Relaxed surfaces of LaTiO3 (Pnma)

Miller indices refer to the conventional cell with roughly a = 5.6 Å, b = 7.9 Å, c = 5.6 Å. A slab's termination, or an adsorbate's site, needn't be the most stable one. Unless it was free, the lattice is the bulk crystal's, which may come from another functional.

A (001) slab with H2O added as an adsorbate (2 H, 16 La, 49 O and 16 Ti atoms), relaxed in r2SCAN+U with the first 24 atoms held:
83
Lattice="5.6365 7.9626 0 -5.6365 7.9626 0 0 0 26.4239" pbc="T T F"
O -1.84 3.91 6.839
O -1.84 8.03 6.839
O 3.799 8.033 6.84
O -1.839 11.871 6.841
O 0.166 5.97 7.348
O 0.161 13.933 7.348
La -2.947 5.967 7.534
La 2.695 5.969 7.542
Ti -0.201 4.048 7.738
Ti -0.203 7.887 7.736
Ti 5.436 7.888 7.737
La -3.029 9.95 7.688
La 2.609 9.95 7.689
Ti -0.202 12.007 7.739
O 0.089 1.993 7.963
O 0.087 9.955 7.963
O -3.94 7.667 8.947
O 1.697 7.671 8.947
O 1.696 12.237 8.949
O 1.696 4.274 8.95
O -1.002 4.245 9.485
O -1 7.698 9.485
O 4.636 7.699 9.485
O -1.002 12.209 9.485
O -2.668 9.952 9.967
O 2.969 9.951 9.973
La -0.169 1.988 10.52
Ti -2.761 3.965 10.544
Ti -2.764 7.98 10.546
Ti 2.874 7.974 10.545
La -0.173 9.954 10.521
Ti -2.764 11.925 10.548
La 0.315 13.936 10.55
La 0.311 5.971 10.556
O -2.865 5.972 11.017
O 2.77 5.97 11.019
O 1.192 3.613 11.769
O -4.446 8.335 11.772
O 1.188 8.321 11.759
O 1.196 11.583 11.765
O -1.634 3.589 12.154
O 4.002 8.346 12.159
O -1.637 8.351 12.152
O -1.634 11.549 12.151
O -0.074 5.966 12.923
O -0.058 13.937 12.908
Ti 0.059 3.946 13.365
La -2.528 5.969 13.362
La 3.135 5.965 13.367
Ti -5.578 7.989 13.379
Ti 0.051 7.986 13.356
La -2.96 9.947 13.45
La 2.659 9.946 13.414
Ti 0.055 11.926 13.361
O 0.194 9.955 13.919
O 0.199 1.989 13.974
O 1.782 4.303 14.475
O 1.776 7.626 14.47
O -3.835 7.657 14.47
O 1.723 12.311 14.514
O -1.142 4.244 14.948
O -1.129 7.722 14.95
O 4.511 7.676 14.967
O -1.136 12.191 14.951
O 2.899 9.959 15.867
O -2.709 9.968 15.97
La 0.095 5.989 16.141
Ti 2.669 4.042 16.201
Ti -2.953 7.873 16.209
Ti 2.691 7.858 16.193
La -0.118 9.959 16.229
Ti 2.753 12.02 16.173
La 0.089 13.873 16.194
La -0.171 1.982 16.284
O -2.541 5.985 16.587
O 3.051 5.957 16.576
O 0.98 3.914 17.082
O -4.616 8.021 17.087
O 1.044 8.04 17.088
O 1.001 11.833 17.169
O -2.324 3.43 18.31
H 2.313 11.413 18.293
H -2.063 4.163 18.877

A (001) slab with H2O added as an adsorbate (2 H, 16 La, 49 O and 16 Ti atoms), relaxed in r2SCAN+U with the first 24 atoms held:
83
Lattice="5.6365 7.9626 0 -5.6365 7.9626 0 0 0 26.4239" pbc="T T F"
O -1.84 3.91 6.839
O -1.84 8.03 6.839
O 3.799 8.033 6.84
O -1.839 11.871 6.841
O 0.166 5.97 7.348
O 0.161 13.933 7.348
La -2.947 5.967 7.534
La 2.695 5.969 7.542
Ti -0.201 4.048 7.738
Ti -0.203 7.887 7.736
Ti 5.436 7.888 7.737
La -3.029 9.95 7.688
La 2.609 9.95 7.689
Ti -0.202 12.007 7.739
O 0.089 1.993 7.963
O 0.087 9.955 7.963
O -3.94 7.667 8.947
O 1.697 7.671 8.947
O 1.696 12.237 8.949
O 1.696 4.274 8.95
O -1.002 4.245 9.485
O -1 7.698 9.485
O 4.636 7.699 9.485
O -1.002 12.209 9.485
O -2.661 9.945 9.977
O 2.96 9.955 9.988
La -0.175 2.004 10.527
La 0.309 5.966 10.549
Ti 2.871 7.969 10.536
La -0.168 9.942 10.523
Ti -2.765 11.927 10.534
Ti -2.763 3.974 10.56
Ti -2.764 7.973 10.555
La 0.318 13.939 10.551
O -2.867 5.974 11.047
O 2.772 5.967 11.004
O 1.204 3.596 11.768
O 1.177 8.304 11.757
O -4.451 8.365 11.764
O 1.19 11.574 11.757
O -1.622 11.573 12.134
O -1.646 3.602 12.18
O -1.638 8.334 12.169
O 3.997 8.312 12.155
O -0.062 5.921 12.892
O -0.012 13.969 12.922
La 3.135 5.959 13.336
Ti 0.038 0.054 13.376
Ti 0.031 3.976 13.407
La -2.533 5.987 13.423
Ti 0.044 7.932 13.384
La 2.615 9.908 13.378
La -3.006 9.992 13.356
Ti 0.058 11.926 13.351
O 0.059 2.03 13.945
O 0.163 9.93 13.888
O 1.825 7.635 14.419
O -3.816 7.811 14.433
O 1.79 4.239 14.476
O 1.754 12.258 14.489
O -1.105 12.261 14.905
O -1.092 7.613 14.99
O 4.505 7.72 14.999
O -1.171 4.269 15.08
O 2.694 9.861 15.875
O -2.511 10.021 16.007
Ti 2.833 4.076 16.093
La -0.456 1.981 16.249
Ti 2.631 7.711 16.185
Ti -3.038 8.073 16.189
La 0.041 9.872 16.219
Ti 2.604 11.978 16.217
La 0.141 13.935 16.238
O -2.905 6.124 16.484
La -0.418 5.963 16.579
O 3.229 5.911 16.669
O 1.014 7.841 17.125
O -4.668 8.234 17.073
O 0.864 11.848 17.147
O 1.088 3.914 17.196
O -1.635 3.817 17.76
H 1.156 3.77 18.144
H -2.099 3.756 18.599

A (001) slab (16 La, 48 O and 16 Ti atoms), relaxed in r2SCAN+U with the first 24 atoms held:
80
Lattice="5.6365 7.9626 0 -5.6365 7.9626 0 0 0 26.4239" pbc="T T F"
O -1.84 3.91 6.839
O -1.84 8.03 6.839
O 3.799 8.033 6.84
O -1.839 11.871 6.841
O 0.166 5.97 7.348
O 0.161 13.933 7.348
La -2.947 5.967 7.534
La 2.695 5.969 7.542
Ti -0.201 4.048 7.738
Ti -0.203 7.887 7.736
Ti 5.436 7.888 7.737
La -3.029 9.95 7.688
La 2.609 9.95 7.689
Ti -0.202 12.007 7.739
O 0.089 1.993 7.963
O 0.087 9.955 7.963
O -3.94 7.667 8.947
O 1.697 7.671 8.947
O 1.696 12.237 8.949
O 1.696 4.274 8.95
O -1.002 4.245 9.485
O -1 7.698 9.485
O 4.636 7.699 9.485
O -1.002 12.209 9.485
O -2.658 9.945 9.979
O 2.957 9.955 9.983
La -0.174 2.006 10.521
Ti -2.762 7.966 10.549
Ti 2.87 7.975 10.54
La -0.159 9.945 10.52
Ti -2.766 11.925 10.54
La 0.319 13.933 10.548
Ti -2.771 3.973 10.556
La 0.311 5.966 10.554
O -2.875 5.972 11.048
O 2.778 5.97 11.009
O 1.211 3.593 11.748
O 1.169 8.293 11.757
O -4.453 8.36 11.765
O 1.185 11.572 11.755
O -1.613 11.569 12.147
O -1.654 3.593 12.177
O -1.633 8.328 12.159
O 3.991 8.328 12.162
O -0.083 5.897 12.915
O -0.023 13.949 12.926
La 3.178 5.998 13.331
La -2.971 9.947 13.346
Ti 0.007 3.962 13.371
La -2.575 5.963 13.445
Ti 0.046 7.931 13.384
Ti -5.591 8.022 13.373
La 2.61 9.944 13.414
Ti 0.046 11.92 13.374
O 0.108 2.057 13.931
O 0.158 9.935 13.903
O 1.811 4.261 14.421
O 1.834 7.656 14.395
O -3.816 7.806 14.429
O 1.667 12.346 14.522
O -1.096 7.634 14.984
O 4.534 7.693 14.969
O -1.135 12.197 15.002
O -1.232 4.25 15.058
O 2.767 9.848 15.88
Ti 2.629 4.042 16.028
O -2.587 10.067 15.952
Ti 2.632 7.752 16.161
Ti -3.01 7.985 16.199
La -0.023 9.889 16.23
La 0.151 13.887 16.198
La -0.335 1.98 16.259
Ti 2.679 11.942 16.302
La -0.267 5.925 16.511
O 3.093 5.875 16.528
O -2.815 6.112 16.506
O 1.077 3.904 16.964
O 1.005 7.902 17.094
O -4.649 8.155 17.061
O 0.973 11.823 17.162
